Relaxed structures from a DFT study of interstitial O in amorphous Ga2O3

They can include metastable forms and reference structures, such as a clean host or a free molecule. Learned potentials proposed many of the starting structures, and made any amorphous part.

A periodic cell (Ga72O109, charge -2), relaxed in HSE06:
181
Lattice="12.8044 0 0 0 12.8044 0 0 0 12.8044" pbc="T T T"
O 8.534 9.329 0.048
O 0.131 11.743 0.029
Ga 0.44 3.012 0.07
Ga 7.897 1.947 0.198
O 6.177 1.244 0.256
Ga 2.931 7.537 0.252
O 10.222 12.127 0.276
O 11.504 2.212 0.498
O 5.287 11.06 0.459
Ga 1.838 12.614 0.526
Ga 11.679 0.349 0.71
O 4.423 6.337 0.715
O 11.835 8.749 0.712
O 3.7 2.559 0.81
Ga 8.721 11.092 0.789
Ga 7.245 4.986 1.046
Ga 9.964 8.586 1.017
O 3.989 8.848 1.069
Ga 12.584 7.113 1.235
O 2.426 10.951 1.288
O 1.589 7.278 1.467
Ga 5.321 2.256 1.61
O 0.913 3.372 1.874
O 6.83 6.59 1.876
O 8.363 1.736 1.965
O 5.942 3.99 2.046
O 8.904 4.579 1.998
Ga 5.122 7.583 1.952
O 7.403 11.73 2.024
O 2.028 0.711 2.138
O 9.689 10.127 2.142
Ga 5.884 10.721 2.182
O 11.745 5.784 2.419
O 12.136 0.287 2.529
Ga 2.464 2.491 2.508
O 9.46 7.571 2.616
O 6.34 8.982 2.568
Ga 9.968 5.828 2.922
O 5.633 1.099 2.993
Ga 7.67 7.758 2.978
Ga 2.928 10.604 2.969
Ga 8.898 3.116 3.128
Ga 0.231 4.572 3.061
Ga 7.539 0.473 3.165
Ga 4.764 4.846 3.26
Ga 1.688 7.634 3.331
O 4.581 11.345 3.347
O 3.505 3.615 3.422
O 0.016 8.355 3.379
O 1.519 5.806 3.634
O 4.573 6.705 3.562
Ga 0.918 0.314 3.689
O 3.006 8.883 3.7
O 9.33 12.552 3.677
Ga 9.544 10.73 3.824
Ga 10.916 0.648 3.872
O 1.746 11.458 4.123
O 10.228 2.319 4.173
O 1.967 1.676 4.433
O 7.696 2.376 4.402
Ga 4.975 0.032 4.515
O 9.364 5.104 4.459
O 0.109 3.717 4.664
O 7.388 7.301 4.745
O 6.788 12.489 4.729
O 5.791 4.48 4.846
Ga 12.226 9.226 4.814
O 11.008 10.627 4.907
O 12.294 0.239 5.037
O 8.226 10.181 5.039
Ga 3.958 8.09 5.162
Ga 6.164 2.772 5.444
Ga 1.245 5.707 5.441
O 5.51 9.311 5.511
O 4.837 1.557 5.645
Ga 6.327 6.011 5.637
O 2.145 7.315 5.7
Ga 8.979 2.128 5.829
O 12.244 5.827 5.829
Ga 7.263 8.809 5.817
O 10.907 8.414 5.933
Ga 2.022 10.961 5.876
Ga 1.693 2.619 5.974
O 0.696 9.604 6.087
Ga 7.769 11.777 6.111
O 3.945 12.002 6.098
Ga 11.881 3.866 6.209
Ga 9.166 5.163 6.247
O 4.904 6.906 6.342
O 9.006 0.396 6.417
O 10.01 3.516 6.531
O 2.044 4.454 6.484
O 3.173 9.555 6.513
O 0.062 2.211 6.8
Ga 10.551 10.053 6.82
Ga 12.413 0.159 6.882
O 7.37 2.709 6.878
O 7.53 5.606 6.947
Ga 4.854 10.355 6.914
Ga 11.511 7.05 6.96
O 1.32 12.128 7.141
Ga 4.077 0.733 7.271
Ga 1.683 8.396 7.292
O 6.321 11.441 7.321
O 2.742 2.003 7.483
O 7.781 8.339 7.508
O 8.944 10.944 7.462
O 10.031 6.16 7.553
O 11.645 11.309 7.627
O 11.112 0.94 8.003
O 0.035 7.652 8.047
O 4.345 4.306 8.132
O 12.02 4.294 8.06
Ga 2.745 5.164 8.07
Ga 4.745 7.331 8.132
Ga 9.617 12.671 8.225
O 2.924 7.011 8.291
O 5.506 0.989 8.427
O 5.045 9.103 8.466
Ga 7.011 2.08 8.554
Ga 7.846 6.684 8.611
O 10.449 9.249 8.617
Ga 11.926 2.499 8.664
Ga 1.757 11.372 8.817
O 1.848 9.495 8.927
Ga 8.546 9.508 8.863
O 3.27 12.408 8.945
O 8.02 0.561 9.022
Ga 10.468 4.899 9.037
Ga 6.547 12.175 9.077
Ga 2.251 2.578 9.191
O 5.96 6.374 9.17
O 0.647 1.729 9.47
O 1.841 4.372 9.464
Ga 5.421 4.55 9.513
O 8.652 5.261 9.522
Ga 11.502 10.689 9.455
O 10.445 3.101 9.645
O 7.109 10.463 9.731
O 6.817 3.392 9.821
Ga 12.314 7.731 9.844
O 9.974 11.688 9.885
O 8.367 7.966 9.951
O 0.358 11.725 9.954
O 11.204 6.272 10.132
Ga 5.623 9.44 10.255
O 1.062 7.012 10.518
Ga 2.451 8.517 10.451
Ga 3.829 0.276 10.565
O 3.446 2.124 10.57
O 12.07 9.388 10.729
O 5.554 12.477 10.669
Ga 0.246 0.541 10.84
O 3.945 9.864 10.87
Ga 0.879 5.191 11.037
O 11.312 0.867 11.123
Ga 8.025 4.433 11.075
O 4.73 4.7 11.228
O 12.437 3.751 11.347
O 3.495 7.214 11.304
Ga 9.615 12.738 11.381
Ga 10.72 2.723 11.52
O 6.123 8.202 11.53
O 9.032 1.686 11.654
Ga 5.231 6.5 11.803
Ga 7.998 7.809 11.765
O 9.751 4.352 11.889
Ga 10.752 5.866 11.908
Ga 3.541 3.459 11.989
O 7.167 5.983 12.015
O 3.058 12.216 11.98
O 1.791 9.207 12.128
O 7.963 11.996 12.11
O 1.103 1.295 12.325
O 1.939 4.261 12.273
Ga 0.079 9.902 12.384
Ga 6.214 12.342 12.37
O 7.302 3.612 12.611
O 12.429 6.015 12.599
O 9.628 7.112 12.64
Ga 3.581 10.386 12.654
